Relaxed crystal structures

MgAu2S2 (I-42d), relaxed in r2SCAN:
{"group": "I-42d", "cell": {"a": 5.78, "c": 13.744}, "sites": [["Mg", "4a", 0, 0, 0], ["Au", "8c", 0, 0, 0.3943], ["S", "8d", 0.1851, 0.25, 0.125]]}

CsMgAuS2 (Cmme), relaxed in r2SCAN:
{"group": "Cmme", "cell": {"a": 6.412, "b": 14.223, "c": 6.013}, "sites": [["Cs", "4g", 0, 0.25, 0.7224], ["Mg", "4a", 0.25, 0, 0], ["Au", "4d", 0, 0, 0.5], ["S", "8m", 0, 0.1033, 0.1992]]}

CsMgAuSe2 (Cmme), relaxed in r2SCAN:
{"group": "Cmme", "cell": {"a": 6.588, "b": 14.602, "c": 6.286}, "sites": [["Cs", "4g", 0, 0.25, 0.7185], ["Mg", "4a", 0.25, 0, 0], ["Au", "4d", 0, 0, 0.5], ["Se", "8m", 0, 0.1077, 0.2026]]}

RbMgAuSe2 (Cmme), relaxed in r2SCAN:
{"group": "Cmme", "cell": {"a": 6.534, "b": 14.351, "c": 6.095}, "sites": [["Rb", "4g", 0, 0.25, 0.7184], ["Mg", "4a", 0.25, 0, 0], ["Au", "4d", 0, 0, 0.5], ["Se", "8m", 0, 0.1133, 0.202]]}

CsMgAuTe2 (Cmme), relaxed in r2SCAN:
{"group": "Cmme", "cell": {"a": 6.928, "b": 15.402, "c": 6.824}, "sites": [["Cs", "4g", 0, 0.25, 0.7202], ["Mg", "4a", 0.25, 0, 0], ["Au", "4d", 0, 0, 0.5], ["Te", "8m", 0, 0.1106, 0.2128]]}

CsMgAuSe2 (Cccm), relaxed in r2SCAN:
{"group": "Cccm", "cell": {"a": 6.359, "b": 14.672, "c": 6.558}, "sites": [["Cs", "4f", 0.25, 0.75, 0], ["Mg", "4a", 0, 0, 0.25], ["Au", "4d", 0, 0.5, 0], ["Se", "8l", 0.205, 0.1063, 0]]}
